Relaxed structures: Fm-3m Th(100) on Fm-3m LiF(100)

5 cells of Th(100) on 8 of LiF(100), with [031] along [001]; the film is strained by −0.1% and −0.1% in the plane and +0.7% along its normal. The learned potential PET-MAD placed the film on the substrate, for up to three pairs of terminations. DFT then relaxed up to 6 Å on each side of the interface, with the rest of the substrate held and the rest of the film rigid, and the same atoms of each slab alone.

The interface (F72Li72Th25), relaxed in r2SCAN+rVV10:
169
Lattice="5.6093 5.6093 0 -5.6093 5.6093 0 0 0 43.2" pbc="T T F"
F -1.398 1.402 7.379
F -4.202 4.207 7.379
F -1.398 4.207 7.379
F 1.407 4.207 7.379
F -4.202 7.011 7.379
F -1.398 7.011 7.379
F 1.407 7.011 7.379
F -1.398 9.816 7.379
Li -2.803 2.803 7.462
Li 0.002 2.803 7.462
Li -5.608 5.607 7.462
Li -2.803 5.607 7.462
Li 0.002 5.607 7.462
Li 2.806 5.607 7.462
Li -2.803 8.412 7.462
Li 0.002 8.412 7.462
Li -1.398 1.404 9.395
F -2.802 2.804 9.406
F 0.003 2.804 9.406
Li -4.203 4.209 9.395
Li -1.398 4.209 9.395
Li 1.407 4.209 9.395
F -5.607 5.609 9.406
F -2.802 5.609 9.406
F 0.003 5.609 9.406
F 2.807 5.609 9.406
Li -4.203 7.013 9.395
Li -1.398 7.013 9.395
Li 1.407 7.013 9.395
F -2.802 8.413 9.406
F 0.003 8.413 9.406
Li -1.398 9.818 9.395
Li 0 0 11.395
F -1.402 1.402 11.395
F 1.402 1.402 11.395
Li -2.805 2.805 11.395
Li 0 2.805 11.395
Li 2.805 2.805 11.395
F -4.207 4.207 11.395
F -1.402 4.207 11.395
F 1.402 4.207 11.395
F 4.207 4.207 11.395
Li -2.805 5.609 11.395
Li 0 5.609 11.395
Li 2.805 5.609 11.395
F -1.402 7.012 11.395
F 1.402 7.012 11.395
Li 0 8.414 11.395
F 0 0 13.378
Li -1.402 1.402 13.378
Li 1.402 1.402 13.378
F -2.805 2.805 13.378
F 0 2.805 13.378
F 2.805 2.805 13.378
Li -4.207 4.207 13.378
Li -1.402 4.207 13.378
Li 1.402 4.207 13.378
Li 4.207 4.207 13.378
F -2.805 5.609 13.378
F 0 5.609 13.378
F 2.805 5.609 13.378
Li -1.402 7.012 13.378
Li 1.402 7.012 13.378
F 0 8.414 13.378
Li 0 0 15.361
F -1.402 1.402 15.361
F 1.402 1.402 15.361
Li -2.805 2.805 15.361
Li 0 2.805 15.361
Li 2.805 2.805 15.361
F -4.207 4.207 15.361
F -1.402 4.207 15.361
F 1.402 4.207 15.361
F 4.207 4.207 15.361
Li -2.805 5.609 15.361
Li 0 5.609 15.361
Li 2.805 5.609 15.361
F -1.402 7.012 15.361
F 1.402 7.012 15.361
Li 0 8.414 15.361
F 0 0 17.344
Li -1.402 1.402 17.344
Li 1.402 1.402 17.344
F -2.805 2.805 17.344
F 0 2.805 17.344
F 2.805 2.805 17.344
Li -4.207 4.207 17.344
Li -1.402 4.207 17.344
Li 1.402 4.207 17.344
Li 4.207 4.207 17.344
F -2.805 5.609 17.344
F 0 5.609 17.344
F 2.805 5.609 17.344
Li -1.402 7.012 17.344
Li 1.402 7.012 17.344
F 0 8.414 17.344
Li -0.005 0.009 19.336
F -1.401 1.409 19.342
F 1.396 1.403 19.342
Li -2.796 2.81 19.336
Li 0 2.805 19.343
Li 2.796 2.799 19.336
F -4.205 4.214 19.331
F -1.396 4.205 19.343
F 1.401 4.2 19.342
F 4.2 4.209 19.33
Li -2.804 5.609 19.336
Li 0.005 5.6 19.336
Li 2.805 5.609 19.336
F -1.405 7.005 19.33
F 1.409 7.009 19.331
Li 0 8.414 19.319
F -0.017 0.026 21.328
F -2.778 2.821 21.329
F 2.778 2.788 21.328
Li -4.207 4.221 21.306
Li 4.192 4.207 21.305
F -2.804 5.609 21.327
F 0.017 5.583 21.328
F 2.805 5.609 21.327
Li -1.402 6.997 21.305
Li 1.417 7.012 21.306
F 0 8.414 21.259
Li -1.403 1.423 21.357
Li 1.381 1.402 21.357
F 0 2.804 21.389
Li -1.381 4.207 21.358
Li 1.402 4.186 21.357
F -1.376 7.008 23.239
F 1.405 7.037 23.241
Li 0 8.415 23.158
F -1.406 9.79 23.239
F 1.377 9.82 23.241
Li -2.803 5.61 23.293
Li 2.804 5.608 23.293
Li 0.051 5.666 23.295
Li -2.749 8.363 23.291
Li 2.748 8.465 23.295
Li -0.051 11.162 23.292
F -4.233 6.957 23.448
Li 0.001 2.804 23.493
F 1.457 4.179 23.45
F -1.375 4.261 23.452
F 4.152 7.037 23.452
Th 2.223 3.994 26.535
Th -1.196 5.017 26.537
Th -4.407 6.183 26.535
Th 3.39 7.206 26.534
Th 0.002 8.401 26.671
Th 0.002 2.794 28.954
Th -3.341 3.894 29.005
Th 4.512 5.061 29.004
Th 1.103 6.137 29.006
Th -2.264 7.304 29.006
Th 2.248 3.914 31.573
Th -1.118 5.035 31.573
Th -4.483 6.157 31.573
Th 3.37 7.279 31.573
Th 0.004 8.401 31.573
Th 0 2.798 33.934
Th -3.365 3.92 33.934
Th 4.488 5.042 33.934
Th 1.122 6.164 33.934
Th -2.243 7.285 33.934
Th 2.238 3.92 36.257
Th -1.127 5.042 36.257
Th -4.493 6.164 36.257
Th 3.36 7.286 36.257
Th -0.005 8.408 36.257

The strained slab of Fm-3m Th(100) alone (Th25), relaxed in r2SCAN+rVV10:
25
Lattice="5.6093 5.6093 0 -5.6093 5.6093 0 0 0 22.4" pbc="T T F"
Th 2.254 3.911 6.158
Th -1.112 5.033 6.158
Th -4.477 6.154 6.158
Th 3.376 7.276 6.158
Th 0.01 8.398 6.158
Th 0.01 2.788 8.574
Th -3.355 3.91 8.574
Th 4.498 5.032 8.574
Th 1.132 6.154 8.574
Th -2.233 7.276 8.574
Th 2.256 3.909 11.203
Th -1.11 5.031 11.203
Th -4.476 6.153 11.203
Th 3.377 7.275 11.203
Th 0.012 8.397 11.203
Th 0.008 2.794 13.564
Th -3.357 3.916 13.564
Th 4.496 5.038 13.564
Th 1.13 6.16 13.564
Th -2.236 7.281 13.564
Th 2.246 3.916 15.888
Th -1.119 5.038 15.888
Th -4.485 6.16 15.888
Th 3.368 7.281 15.888
Th 0.002 8.403 15.888
